Relaxed point defects in BaNiO3 (P63/mmc)

Each is one defect in a periodic cell, named by the atoms that it adds and removes. Nearby atoms may have rearranged, and its site needn't be the most stable one. Unless it was free, the lattice is the bulk crystal's, which may come from another functional.

One O vacancy (Ba12Ni12O35, charge +2), loosely relaxed in r2SCAN:
59
Lattice="0 0 -9.5584 0 -9.7856 0 -8.4746 -4.8928 0" pbc="T T T"
Ni -5.668 -9.804 -9.555
O -6.915 -10.549 -8.359
O -4.414 -10.518 -8.359
O -1.24 -10.416 -8.375
O -5.677 -8.364 -8.359
Ba -2.937 -8.14 -8.362
O -1.556 -5.657 -8.365
O -4.058 -5.625 -8.364
O -7.232 -5.521 -8.374
O -2.794 -3.471 -8.364
Ba 0 -3.358 -8.364
Ba -5.534 -3.251 -8.365
Ni -5.668 -9.803 -7.164
Ni -2.804 -4.91 -7.168
Ni -8.474 -5.006 -7.145
O -5.657 -11.231 -5.959
O -6.906 -9.064 -5.971
O -4.415 -9.07 -5.981
O -1.23 -9.079 -6.048
O -8.473 -6.329 -5.952
O -2.814 -6.339 -5.962
O -7.244 -4.185 -6.049
O -4.055 -4.176 -5.984
O -1.563 -4.172 -5.975
Ba -2.866 -11.427 -5.933
Ba -5.604 -6.531 -5.932
Ba -8.473 -11.367 -5.836
Ni -8.473 -14.637 -4.781
Ni -5.654 -9.779 -4.775
Ni -2.816 -4.887 -4.78
O -8.472 -13.209 -3.594
O -6.902 -10.498 -3.58
O -4.404 -10.494 -3.581
O -1.235 -10.458 -3.595
O -5.656 -8.334 -3.579
Ba -2.858 -8.14 -3.584
O -7.235 -5.566 -3.596
O -4.067 -5.601 -3.585
O -1.567 -5.606 -3.584
O -2.815 -3.442 -3.584
Ba -5.61 -3.25 -3.582
Ba 0 -3.266 -3.591
Ni -8.472 -14.638 -2.41
Ni -5.654 -9.78 -2.385
Ni -2.817 -4.887 -2.39
Ba 0 -6.472 -1.335
Ba -2.864 -11.428 -1.227
O -5.657 -11.232 -1.203
O -6.905 -9.066 -1.19
O -4.414 -9.071 -1.18
Ba -5.604 -6.533 -1.228
O -8.472 -6.328 -1.238
O -2.814 -6.339 -1.208
O -4.056 -4.177 -1.185
O -1.564 -4.173 -1.195
O -1.228 -9.079 -1.142
O -7.243 -4.185 -1.141
Ni -8.473 -5.005 -0.045
Ni -2.803 -4.911 -0.001

One O vacancy (Ba12Ni12O35, charge +1, atomic moments summing to 0.9 μB), loosely relaxed in r2SCAN:
59
Lattice="0 0 -9.5584 0 -9.7856 0 -8.4746 -4.8928 0" pbc="T T T"
Ni -5.662 -9.811 -9.554
O -6.909 -10.556 -8.359
O -4.41 -10.531 -8.358
O -1.238 -10.485 -8.377
O -5.664 -8.375 -8.359
Ba -8.469 -8.225 -8.361
Ba -2.901 -8.17 -8.359
O -1.563 -5.663 -8.363
O -7.233 -5.591 -8.377
O -4.061 -5.637 -8.363
O -2.806 -3.482 -8.362
Ba -5.571 -3.273 -8.362
Ni -5.662 -9.811 -7.163
Ni -8.473 -4.983 -7.178
Ni -2.809 -4.918 -7.167
O -7.236 -13.944 -6.052
O -1.235 -9.05 -6.051
Ba -2.833 -11.409 -5.95
O -5.651 -11.232 -5.951
O -6.902 -9.069 -5.973
O -4.411 -9.069 -5.981
O -2.819 -6.339 -5.956
O -4.059 -4.176 -5.985
O -1.569 -4.177 -5.978
Ba -5.642 -6.521 -5.949
O -8.473 -6.346 -5.912
Ba -8.47 -11.379 -5.827
Ni -8.473 -14.632 -4.799
Ni -5.65 -9.777 -4.775
Ni -2.82 -4.884 -4.779
O -8.473 -13.188 -3.596
O -6.902 -10.491 -3.579
O -4.399 -10.491 -3.58
O -1.24 -10.445 -3.598
O -5.654 -8.329 -3.579
Ba -8.469 -8.124 -3.589
Ba -2.851 -8.148 -3.582
O -7.229 -5.552 -3.599
O -4.071 -5.597 -3.584
O -1.569 -5.599 -3.583
O -2.816 -3.437 -3.584
Ba -5.621 -3.249 -3.581
Ni -8.473 -14.633 -2.396
Ni -5.65 -9.777 -2.384
Ni -2.821 -4.884 -2.388
Ba -8.471 -11.38 -1.341
O -8.472 -6.346 -1.284
Ba -2.832 -11.41 -1.211
O -5.651 -11.233 -1.209
O -6.902 -9.071 -1.186
O -4.411 -9.07 -1.178
Ba -5.642 -6.522 -1.212
O -2.82 -6.339 -1.213
O -4.059 -4.176 -1.184
O -1.57 -4.177 -1.19
O -7.235 -13.945 -1.144
O -1.235 -9.052 -1.145
Ni -8.473 -4.983 -0.018
Ni -2.809 -4.918 -0.001

One Ba vacancy (Ba11Ni12O36, charge -2), loosely relaxed in r2SCAN:
59
Lattice="0 0 -9.5584 0 -9.7856 0 -8.4746 -4.8928 0" pbc="T T T"
Ni -5.605 -9.763 -9.554
O -8.473 -13.294 -8.414
O -6.85 -10.479 -8.389
O -5.615 -8.325 -8.351
O -7.224 -5.652 -8.373
O -4.104 -5.596 -8.367
O -1.622 -5.586 -8.408
O -2.856 -3.43 -8.37
O -1.248 -0.76 -8.371
O -4.366 -10.491 -8.349
Ba -5.744 -12.996 -8.211
Ba -8.469 -8.259 -8.209
Ba -2.73 -8.108 -8.212
Ni -5.627 -9.773 -7.164
Ni -8.473 -4.919 -7.185
Ni -2.845 -4.878 -7.182
Ba -2.823 -11.408 -5.977
O -5.593 -11.204 -5.968
O -1.255 -9.125 -5.989
O -6.85 -9.027 -5.969
O -4.367 -9.044 -5.97
Ba -5.652 -6.524 -5.965
O -8.472 -6.373 -5.991
O -2.879 -6.309 -5.986
O -7.213 -4.235 -5.989
O -4.106 -4.15 -5.988
O -1.624 -4.13 -5.984
Ni -5.626 -9.772 -4.773
Ni -8.472 -4.919 -4.795
Ni -2.848 -4.878 -4.791
Ba -5.747 -12.992 -3.744
Ba -8.471 -8.263 -3.74
Ba -2.727 -8.107 -3.744
O -8.473 -13.294 -3.567
O -4.366 -10.488 -3.587
O -5.615 -8.323 -3.584
O -7.222 -5.654 -3.608
O -4.109 -5.595 -3.605
O -1.626 -5.584 -3.565
O -2.859 -3.43 -3.601
O -1.248 -0.762 -3.61
O -6.848 -10.476 -3.547
Ni -5.605 -9.762 -2.38
Ni -2.868 -4.869 -2.399
Ni 0.001 -0.052 -2.404
Ba -8.47 -11.421 -1.186
Ba -2.822 -11.413 -1.196
O -5.621 -11.203 -1.19
O -6.86 -9.058 -1.187
O -1.238 -9.103 -1.213
O -4.356 -9.041 -1.186
Ba -5.653 -6.524 -1.198
O -2.85 -6.31 -1.208
O -7.235 -4.212 -1.212
O -1.612 -4.165 -1.209
O -4.119 -4.149 -1.205
O 0.001 -1.496 -1.212
Ni -2.866 -4.869 -0.015
Ni 0.001 -0.052 -0.02

One Ni vacancy (Ba12Ni11O36, charge -4), loosely relaxed in r2SCAN:
59
Lattice="0 0 -9.5584 0 -9.7856 0 -8.4746 -4.8928 0" pbc="T T T"
Ba -5.824 -13.144 -8.481
Ba -2.655 -8.259 -8.48
Ba -8.47 -7.961 -8.482
O -6.899 -10.497 -8.369
O -4.407 -10.515 -8.367
O -5.636 -8.349 -8.365
O -4.068 -5.622 -8.366
O -1.575 -5.606 -8.37
O -2.837 -3.456 -8.365
O -0.001 -8.164 -8.17
O -7.07 -5.707 -8.177
O -1.403 -0.815 -8.176
Ni -5.649 -9.787 -7.172
Ni -2.824 -4.894 -7.172
Ni 0 -0.002 -7.241
Ba -8.471 -11.473 -5.998
Ba -2.779 -11.384 -6.006
O -5.648 -11.224 -5.977
O -6.894 -9.069 -5.977
O -4.404 -9.068 -5.976
O -1.264 -9.057 -5.961
Ba -5.698 -6.499 -6.007
O -2.824 -6.331 -5.977
O -7.208 -4.166 -5.96
O -4.069 -4.175 -5.976
O -1.579 -4.176 -5.976
O 0.001 -1.462 -5.959
Ni -5.649 -9.785 -4.779
Ni -2.825 -4.893 -4.778
Ni 0 0 -4.788
Ba -5.698 -13.074 -3.559
O -6.895 -10.503 -3.583
O -4.405 -10.504 -3.582
O -1.265 -10.514 -3.616
O -5.65 -8.347 -3.581
O -0.001 -8.324 -3.618
Ba -2.781 -8.187 -3.56
Ba -8.47 -8.099 -3.57
O -7.209 -5.621 -3.616
O -4.07 -5.611 -3.583
O -1.579 -5.61 -3.582
O -2.824 -3.454 -3.582
Ni -5.65 -9.784 -2.387
Ni -2.826 -4.891 -2.387
Ni 0 -9.784 -2.334
O -7.071 -13.866 -1.398
O -1.403 -8.971 -1.398
O -0.001 -1.622 -1.405
O -5.636 -11.223 -1.193
O -6.899 -9.074 -1.188
O -4.408 -9.056 -1.191
O -2.837 -6.33 -1.193
O -4.068 -4.164 -1.19
O -1.576 -4.181 -1.188
Ba -8.469 -11.616 -1.077
Ba -2.652 -11.31 -1.08
Ba -5.826 -6.424 -1.08
Ni -5.648 -9.786 0
Ni -2.827 -4.893 0

One Ni vacancy (Ba12Ni11O36, charge -3, atomic moments summing to 0.9 μB), loosely relaxed in r2SCAN:
59
Lattice="0 0 -9.5584 0 -9.7856 0 -8.4746 -4.8928 0" pbc="T T T"
Ba -2.694 -8.234 -8.457
Ba -8.472 -8.009 -8.456
Ba -5.78 -3.338 -8.456
O -6.9 -10.499 -8.369
O -4.406 -10.515 -8.368
O -5.639 -8.348 -8.364
O -4.067 -5.622 -8.366
O -1.575 -5.607 -8.369
O -2.835 -3.456 -8.364
O 0 -8.195 -8.194
O -7.095 -5.693 -8.199
O -1.377 -0.8 -8.198
Ni 0.001 -0.003 -7.272
Ni -5.649 -9.788 -7.171
Ni -2.825 -4.895 -7.17
Ba -8.472 -11.459 -5.996
Ba -2.791 -11.392 -6.002
O -5.649 -11.225 -5.976
O -6.895 -9.069 -5.978
O -4.404 -9.069 -5.976
O -1.258 -9.062 -5.972
Ba -5.686 -6.504 -6.002
O -2.823 -6.331 -5.975
O -7.216 -4.169 -5.972
O -4.069 -4.176 -5.976
O -1.579 -4.176 -5.977
O 0.001 -1.454 -5.97
Ni -5.65 -9.786 -4.779
Ni -2.824 -4.893 -4.778
Ni 0 0 -4.788
O -6.895 -10.503 -3.581
O -4.405 -10.504 -3.581
O -1.257 -10.51 -3.604
O -5.65 -8.347 -3.582
O 0 -8.332 -3.606
Ba -2.791 -8.179 -3.566
Ba -8.471 -8.114 -3.572
O -7.216 -5.616 -3.604
O -4.069 -5.609 -3.582
O -1.58 -5.61 -3.58
O -2.824 -3.454 -3.582
Ba -5.685 -3.281 -3.566
Ni -5.649 -9.784 -2.387
Ni -2.825 -4.891 -2.387
Ni 0 -9.783 -2.302
O -7.096 -13.88 -1.376
O -1.378 -8.986 -1.376
O 0 -1.59 -1.38
O -5.639 -11.224 -1.193
O -6.9 -9.072 -1.189
O -4.406 -9.057 -1.191
O -2.836 -6.33 -1.194
O -4.068 -4.164 -1.19
O -1.575 -4.18 -1.188
Ba -8.474 -11.564 -1.108
Ba -2.694 -11.337 -1.108
Ba -5.783 -6.448 -1.107
Ni -5.648 -9.786 0
Ni -2.826 -4.893 0

One interstitial O atom (Ba12Ni12O37, charge -2), loosely relaxed in r2SCAN:
61
Lattice="0 0 -9.5584 0 -9.7856 0 -8.4746 -4.8928 0" pbc="T T T"
Ni -5.618 -9.765 -9.546
Ni -2.856 -4.873 -9.535
O -6.894 -10.503 -8.357
O -4.396 -10.515 -8.35
O -1.257 -10.503 -8.421
O 0 -8.347 -8.416
Ba -2.849 -8.17 -8.385
Ba -8.473 -8.124 -8.409
O -7.217 -5.61 -8.42
Ba -5.625 -3.277 -8.381
O -5.655 -8.335 -8.347
O -4.078 -5.619 -8.338
O -1.582 -5.608 -8.347
O -2.821 -3.442 -8.335
Ni -5.623 -9.771 -7.159
Ni 0 -0.033 -7.225
Ni -2.851 -4.878 -7.147
Ba 0.001 -6.532 -6.198
O -4.302 -9.01 -6.078
O -4.167 -4.121 -6.059
O -0.001 -1.557 -6.148
O -5.601 -11.199 -5.951
O -1.247 -9.127 -6.014
Ba -5.653 -6.525 -5.956
O -7.23 -4.235 -6.012
Ba -2.825 -1.631 -5.957
O -6.845 -9.041 -5.946
O -2.872 -6.306 -5.938
O -1.629 -4.151 -5.933
Ni -5.526 -9.714 -4.783
Ni -2.945 -4.827 -4.768
Ni -0.002 -0.147 -4.845
Ba -5.793 -12.966 -3.629
O -8.44 -11.385 -3.622
O -6.709 -10.396 -3.569
O -4.272 -10.428 -3.578
O -0.004 -8.559 -3.646
O -5.519 -8.27 -3.576
Ba -2.69 -8.081 -3.63
O -7.231 -5.763 -3.637
O -4.202 -5.537 -3.566
O -1.763 -5.511 -3.556
O -2.955 -3.381 -3.565
Ba 0.001 -3.426 -3.618
O -1.247 -0.871 -3.638
Ni -5.521 -9.709 -2.365
Ni -2.951 -4.821 -2.356
Ni -0.002 -0.136 -2.434
Ba -2.826 -11.408 -1.273
O -1.243 -9.118 -1.268
Ba -5.651 -6.517 -1.272
O -7.232 -4.224 -1.268
O -5.596 -11.188 -1.2
O -6.841 -9.033 -1.197
O -2.878 -6.295 -1.189
O -1.633 -4.142 -1.187
O -4.295 -9.001 -1.062
O -4.173 -4.111 -1.058
O 0 -1.543 -1.141
Ba 0 -6.513 -1.03
Ni 0 -0.026 -0.055

One interstitial O atom (Ba12Ni12O37, charge -1, atomic moments summing to 1 μB), loosely relaxed in r2SCAN:
61
Lattice="0 0 -9.5584 0 -9.7856 0 -8.4746 -4.8928 0" pbc="T T T"
Ni -5.621 -9.752 -9.502
Ni -2.856 -4.88 -9.439
O -7.232 -5.62 -8.569
O -1.253 -0.725 -8.573
O -0.002 -8.356 -8.547
Ba -5.64 -13.034 -8.382
Ba -2.858 -8.167 -8.372
Ba 0.001 -3.259 -8.42
O -6.904 -10.508 -8.317
O -4.389 -10.498 -8.299
O -5.675 -8.321 -8.286
O -1.591 -5.606 -8.257
O -4.091 -5.613 -8.246
O -2.835 -3.45 -8.233
Ni -0.008 -0.025 -7.367
Ni -5.648 -9.788 -7.13
Ni -2.849 -4.9 -7.053
O -1.254 -9.1 -6.174
O -7.235 -4.212 -6.17
O -0.013 -1.481 -6.192
Ba -0.01 -6.553 -6.116
Ba -2.846 -11.426 -5.972
O -5.601 -11.249 -5.98
O -4.378 -9.047 -5.965
Ba -5.674 -6.572 -5.993
O -6.887 -9.105 -5.905
O -2.867 -6.347 -5.864
O -4.122 -4.185 -5.892
O -1.624 -4.197 -5.831
Ni -0.013 -0.034 -4.979
Ni -5.574 -9.818 -4.761
Ni -2.902 -4.913 -4.665
O -1.266 -10.507 -3.776
O -0.006 -8.391 -3.803
O -7.242 -5.645 -3.783
O -6.655 -10.8 -3.626
O -8.043 -10.603 -3.639
O -4.287 -10.532 -3.598
O -5.65 -8.389 -3.56
Ba -2.835 -8.166 -3.58
Ba -5.642 -3.381 -3.614
Ba -0.069 -3.212 -3.602
O -4.159 -5.638 -3.46
O -2.9 -3.464 -3.474
O -1.755 -5.634 -3.442
Ni -0.007 -0.008 -2.587
Ni -5.549 -9.774 -2.322
Ni -2.915 -4.89 -2.265
O -7.233 -13.96 -1.398
O -1.241 -9.057 -1.398
O -0.012 -1.443 -1.381
Ba -2.855 -11.384 -1.221
Ba -5.663 -6.573 -1.188
O -5.582 -11.198 -1.114
O -6.889 -9.049 -1.128
Ba -0.001 -6.493 -1.101
O -2.869 -6.317 -1.067
O -1.634 -4.162 -1.098
O -4.284 -8.971 -0.985
O -4.133 -4.152 -1.034
Ni -0.004 -9.785 -0.198

One interstitial Ni atom (Ba12Ni13O36, charge +2), loosely relaxed in r2SCAN:
61
Lattice="0 0 -9.5584 0 -9.7856 0 -8.4746 -4.8928 0" pbc="T T T"
O -6.886 -10.488 -8.377
O -4.4 -10.494 -8.377
O 0 -8.362 -8.385
O -5.644 -8.331 -8.375
Ba -2.867 -8.182 -8.382
Ba -8.47 -8.083 -8.385
O -7.224 -5.615 -8.387
O -4.075 -5.601 -8.371
O -1.588 -5.596 -8.372
O -2.83 -3.438 -8.368
Ba -5.61 -3.284 -8.383
O -1.25 -0.723 -8.388
Ni -5.651 -9.775 -7.184
Ni -2.823 -4.883 -7.179
Ni 0 -0.004 -7.192
Ba -8.47 -11.422 -6.425
O -7.23 -13.948 -6.005
Ba -2.827 -11.402 -6.023
O -5.671 -11.22 -6.001
O -6.922 -9.065 -6.009
O -4.434 -9.078 -5.954
O -1.245 -9.054 -6.006
Ba -5.652 -6.516 -6.022
O -2.802 -6.329 -5.996
O -1.551 -4.172 -6.003
O 0 -1.422 -5.98
O -4.039 -4.186 -5.948
Ni -5.701 -9.78 -4.811
Ni -0.002 -9.774 -4.813
Ni -2.771 -4.89 -4.806
O -8.468 -13.206 -3.609
Ni -8.472 -11.439 -3.599
O -6.916 -10.603 -3.596
O -4.477 -10.523 -3.596
O -1.251 -10.466 -3.605
O -5.716 -8.362 -3.597
Ba -2.943 -8.22 -3.604
Ba -8.471 -8.05 -3.608
O -1.554 -5.709 -3.59
O -7.224 -5.572 -3.606
O -3.995 -5.63 -3.59
O -2.756 -3.473 -3.591
Ba -5.53 -3.325 -3.599
Ni -5.701 -9.778 -2.383
Ni -0.001 -9.772 -2.4
Ni -2.772 -4.888 -2.375
O -7.229 -13.944 -1.21
Ba -2.824 -11.4 -1.182
O -5.671 -11.22 -1.194
O -6.922 -9.062 -1.185
O -4.433 -9.075 -1.239
O -1.244 -9.05 -1.209
Ba -5.654 -6.514 -1.182
O -2.803 -6.327 -1.186
O -4.041 -4.182 -1.234
O -1.552 -4.168 -1.178
O 0 -1.419 -1.237
Ba -8.472 -11.419 -0.772
Ni -5.651 -9.774 -0.011
Ni -2.824 -4.88 -0.005
Ni 0 -0.002 -0.024

One interstitial Ni atom (Ba12Ni13O36, charge +1, atomic moments summing to 1 μB), loosely relaxed in r2SCAN:
61
Lattice="0 0 -9.5584 0 -9.7856 0 -8.4746 -4.8928 0" pbc="T T T"
O -8.474 -13.251 -8.39
O -6.882 -10.493 -8.374
O -4.391 -10.494 -8.373
O -5.648 -8.331 -8.37
Ba -2.872 -8.182 -8.384
Ba -8.472 -8.093 -8.384
O -7.221 -5.618 -8.396
O -4.082 -5.601 -8.366
O -1.591 -5.6 -8.369
O -2.825 -3.438 -8.364
Ba -5.601 -3.287 -8.386
O -1.25 -0.725 -8.396
Ni -5.641 -9.777 -7.178
Ni -8.473 -4.903 -7.198
Ni -2.833 -4.884 -7.172
Ba -8.472 -11.423 -6.407
O -7.226 -13.953 -6.018
Ba -2.819 -11.408 -6.006
O -5.643 -11.228 -6.004
O -6.902 -9.079 -5.986
O -4.408 -9.062 -5.976
O -1.247 -9.06 -6.019
Ba -5.656 -6.518 -6.007
O -8.474 -6.333 -6.005
O -2.829 -6.335 -5.997
O -4.067 -4.168 -5.972
O -1.571 -4.185 -5.979
Ni -8.474 -14.66 -4.821
Ni -5.651 -9.798 -4.801
Ni -2.823 -4.904 -4.795
O -6.864 -10.589 -3.591
O -4.407 -10.515 -3.592
O -1.244 -10.471 -3.613
O -5.687 -8.369 -3.594
O -0.008 -8.291 -3.619
Ba -2.901 -8.202 -3.604
Ba -8.472 -8.065 -3.61
Ni 0 -6.478 -3.599
O -1.606 -5.693 -3.585
O -7.229 -5.576 -3.613
O -4.066 -5.622 -3.586
O -2.787 -3.475 -3.588
Ba -5.574 -3.306 -3.6
Ni -5.651 -9.795 -2.385
Ni 0.001 -9.762 -2.409
Ni -2.823 -4.901 -2.379
O -7.227 -13.945 -1.212
Ba -2.817 -11.405 -1.201
O -5.642 -11.224 -1.182
O -6.9 -9.074 -1.199
O -4.407 -9.057 -1.209
O -1.246 -9.052 -1.211
Ba -5.657 -6.514 -1.201
O -2.831 -6.331 -1.176
O -4.069 -4.163 -1.201
O -1.574 -4.18 -1.193
O 0.001 -1.431 -1.229
Ba 0 -6.523 -0.789
Ni -5.639 -9.774 -0.009
Ni -8.473 -4.898 -0.031
Ni -2.835 -4.881 -0.003

O in place of one Ba atom (Ba11Ni12O37, charge -2), loosely relaxed in r2SCAN:
60
Lattice="0 0 -9.5584 0 -9.7856 0 -8.4746 -4.8928 0" pbc="T T T"
Ni -8.455 -4.946 -9.336
O -4.09 -5.549 -8.567
O -1.619 -5.538 -8.597
O -2.849 -3.379 -8.602
O -6.848 -10.477 -8.454
O -4.366 -10.486 -8.407
O -5.616 -8.321 -8.41
Ba -2.748 -8.13 -8.442
Ba -8.455 -8.24 -8.256
Ba -5.759 -12.988 -8.208
O -0.005 -8.423 -8.153
O -7.197 -5.653 -8.155
O -1.23 -0.774 -8.141
Ni -2.839 -4.788 -7.393
Ni -5.625 -9.769 -7.215
Ni -8.448 -4.95 -6.946
O -2.949 -6.224 -6.178
O -4.104 -4.12 -6.177
O -1.624 -4.08 -6.176
O -1.889 -7.112 -6.102
Ba -2.821 -11.394 -6.009
O -5.588 -11.194 -6.018
O -6.846 -9.033 -6.019
O -4.371 -9.036 -6.029
Ba -5.673 -6.54 -5.954
O -8.413 -6.419 -5.756
O -7.187 -4.27 -5.759
O -1.196 -9.257 -5.712
Ni -2.839 -4.796 -4.966
Ni -5.616 -9.766 -4.827
Ni -8.417 -4.977 -4.55
O -4.092 -5.56 -3.798
O -1.63 -5.54 -3.768
O -2.844 -3.384 -3.76
Ba -5.715 -12.982 -3.724
Ba -8.456 -8.275 -3.72
Ba -2.69 -8.111 -3.674
O -6.829 -10.474 -3.589
O -4.346 -10.476 -3.638
O -5.599 -8.316 -3.636
O -1.191 -0.793 -3.352
O -8.437 -13.316 -3.339
O -7.162 -5.665 -3.328
Ni -2.857 -4.844 -2.586
Ni -5.588 -9.751 -2.435
Ni -8.435 -4.952 -2.159
O -2.832 -6.297 -1.403
O -4.114 -4.125 -1.408
O -1.593 -4.142 -1.411
Ba -8.449 -11.402 -1.195
O -5.609 -11.197 -1.249
O -6.85 -9.048 -1.249
O -4.336 -9.031 -1.236
Ba -5.638 -6.507 -1.194
Ba -2.812 -1.634 -1.234
O -1.219 -9.104 -0.98
O -8.446 -6.393 -0.965
O -7.214 -4.197 -0.951
Ni -2.857 -4.837 -0.216
Ni -5.601 -9.76 -0.051

O in place of one Ba atom (Ba11Ni12O37, charge -1, atomic moments summing to 0.9 μB), loosely relaxed in r2SCAN:
60
Lattice="0 0 -9.5584 0 -9.7856 0 -8.4746 -4.8928 0" pbc="T T T"
Ni -8.472 -4.947 -9.387
O -1.606 -5.552 -8.556
O -6.842 -10.471 -8.484
O -4.076 -5.601 -8.481
O -2.867 -3.433 -8.47
O -4.363 -10.49 -8.443
O -5.618 -8.316 -8.443
Ba -2.764 -8.148 -8.441
Ba -5.772 -12.981 -8.202
O -0.017 -8.41 -8.226
Ba -8.449 -8.246 -8.249
O -7.232 -5.637 -8.166
O -1.253 -0.763 -8.188
Ni -2.809 -4.853 -7.324
Ni -5.62 -9.763 -7.247
Ni -0.009 -0.014 -6.997
O -6.834 -9.016 -6.051
O -4.363 -9.029 -6.059
O -1.489 -6.977 -6.114
O -2.718 -6.367 -6.083
O -4.076 -4.235 -6.111
O -1.604 -4.113 -6.11
Ba -2.841 -11.409 -6.005
O -5.578 -11.19 -6.049
Ba -5.673 -6.544 -5.95
O -1.293 -9.182 -5.783
O -8.463 -6.354 -5.794
O -7.23 -4.222 -5.806
Ni -5.616 -9.762 -4.858
Ni -2.802 -4.859 -4.892
Ni -8.468 -4.91 -4.599
Ba -5.738 -12.964 -3.727
O -4.35 -10.476 -3.663
Ba -8.46 -8.258 -3.733
O -5.608 -8.308 -3.665
O -4.076 -5.602 -3.742
O -1.61 -5.556 -3.664
O -2.863 -3.424 -3.74
O -6.832 -10.463 -3.623
Ba -2.749 -8.135 -3.547
O -8.467 -13.287 -3.367
O -7.214 -5.632 -3.422
O -1.232 -0.757 -3.4
Ni -5.595 -9.747 -2.464
Ni -2.869 -4.848 -2.519
Ni -8.458 -4.94 -2.206
O -5.613 -11.192 -1.281
O -6.855 -9.042 -1.277
O -4.331 -9.022 -1.268
O -2.844 -6.289 -1.33
O -4.132 -4.138 -1.334
O -1.62 -4.136 -1.336
Ba -8.44 -11.387 -1.205
Ba -5.658 -6.51 -1.199
Ba -2.829 -1.644 -1.208
O -1.237 -9.103 -1.026
O -8.46 -6.392 -1.019
O -7.228 -4.201 -1.001
Ni -5.6 -9.754 -0.084
Ni -2.868 -4.85 -0.146

O in place of one Ni atom (Ba12Ni11O37, charge -2), loosely relaxed in r2SCAN:
60
Lattice="0 0 -9.5584 0 -9.7856 0 -8.4746 -4.8928 0" pbc="T T T"
Ni -5.685 -9.749 -9.474
Ni -2.853 -4.846 -9.437
O -7.555 -5.746 -8.805
Ba -5.862 -13.101 -8.607
Ba -2.819 -8.148 -8.413
O -6.932 -10.505 -8.286
O -4.474 -10.509 -8.289
O -5.703 -8.332 -8.25
O -0.156 -8.159 -8.315
O -4.151 -5.574 -8.257
O -1.647 -5.6 -8.242
O -2.898 -3.442 -8.22
O -1.702 -10.504 -8.148
Ba -0.062 -3.382 -8.127
Ni -0.182 -9.773 -7.441
Ni -5.675 -9.79 -7.084
Ni -2.879 -4.89 -7.048
O -7.179 -4.269 -6.32
O -8.462 -6.397 -6.162
Ba -8.458 -11.511 -6.057
O -1.212 -9.082 -6.08
Ba -2.831 -11.411 -5.972
O -5.658 -11.216 -5.874
O -6.909 -9.069 -5.87
O -4.409 -9.067 -5.915
Ba -5.633 -6.52 -5.935
O -2.831 -6.34 -5.857
O -1.58 -4.196 -5.883
O -4.07 -4.186 -5.81
Ni -8.384 -4.935 -4.997
Ni -5.636 -9.771 -4.691
Ni -2.793 -4.897 -4.655
O -8.38 -13.22 -3.864
O -7.102 -5.613 -3.808
O -1.134 -0.724 -3.772
Ba -8.454 -8.16 -3.684
Ba -2.737 -8.175 -3.671
Ba -5.593 -13.005 -3.618
O -6.864 -10.473 -3.485
O -4.374 -10.463 -3.492
O -5.624 -8.312 -3.509
O -4.013 -5.597 -3.451
O -2.759 -3.441 -3.475
O -1.529 -5.598 -3.45
Ni -8.365 -14.542 -2.559
Ni -5.638 -9.742 -2.3
Ni -2.773 -4.851 -2.264
O -7.016 -13.755 -1.575
O -1.309 -8.951 -1.628
O -8.184 -6.311 -1.56
Ba -5.547 -6.467 -1.32
Ba -2.735 -11.265 -1.053
O -5.634 -11.168 -1.111
O -6.903 -9.019 -1.128
O -4.412 -9.017 -1.075
Ba -0.031 -6.663 -1.127
O -2.812 -6.279 -1.068
O -4.041 -4.106 -1.104
O -1.567 -4.121 -1.031
O -0.118 -1.313 -0.223

O in place of one Ni atom (Ba12Ni11O37, charge -4), loosely relaxed in r2SCAN:
60
Lattice="0 0 -9.5584 0 -9.7856 0 -8.4746 -4.8928 0" pbc="T T T"
Ni -2.848 -4.882 -9.396
Ba -5.818 -13.104 -8.484
Ba -2.676 -8.221 -8.473
O -6.902 -10.476 -8.423
O -4.413 -10.485 -8.41
O -5.65 -8.328 -8.427
O -0.004 -8.129 -8.257
O -1.456 -10.538 -8.154
O -7.026 -5.648 -8.153
O -4.085 -5.596 -8.18
O -1.601 -5.598 -8.198
O -2.856 -3.44 -8.205
Ba -0.03 -3.193 -8.019
Ni -0.002 -9.728 -7.304
Ni -5.646 -9.756 -7.23
Ni -2.842 -4.868 -7.006
O -7.198 -13.866 -6.05
Ba -8.47 -11.478 -6.037
Ba -2.797 -11.311 -5.979
O -5.639 -11.19 -6.041
O -6.894 -9.032 -6.015
O -4.403 -9.02 -6.045
O -1.274 -8.972 -6.045
Ba -5.674 -6.41 -5.981
O -8.473 -6.288 -5.992
O -2.828 -6.292 -5.804
O -4.061 -4.126 -5.798
O -1.573 -4.14 -5.823
Ni -8.471 -14.58 -4.887
Ni -5.628 -9.758 -4.836
Ni -2.824 -4.859 -4.61
Ba -8.446 -8.163 -3.781
O -8.468 -13.099 -3.717
O -4.372 -10.474 -3.674
O -1.265 -10.399 -3.746
O -7.199 -5.508 -3.745
O -6.867 -10.488 -3.649
O -5.638 -8.328 -3.636
Ba -2.805 -8.133 -3.552
Ba -5.655 -13.029 -3.545
O -4.076 -5.573 -3.444
O -1.58 -5.586 -3.412
O -2.801 -3.428 -3.402
Ni -8.473 -14.552 -2.49
Ni -5.622 -9.773 -2.447
Ni -2.836 -4.876 -2.223
O -0.016 -1.624 -1.874
O -7.086 -13.844 -1.471
O -1.387 -8.946 -1.476
O -6.871 -9.084 -1.283
O -5.606 -11.211 -1.249
O -4.393 -9.043 -1.237
Ba -0.008 -6.678 -1.081
Ba -5.876 -6.43 -0.981
O -2.874 -6.32 -1.029
O -1.604 -4.198 -1.022
O -4.082 -4.15 -1.024
Ba -2.588 -1.546 -0.969
O -8.45 -6.862 -0.524
Ni -5.647 -9.766 -0.063
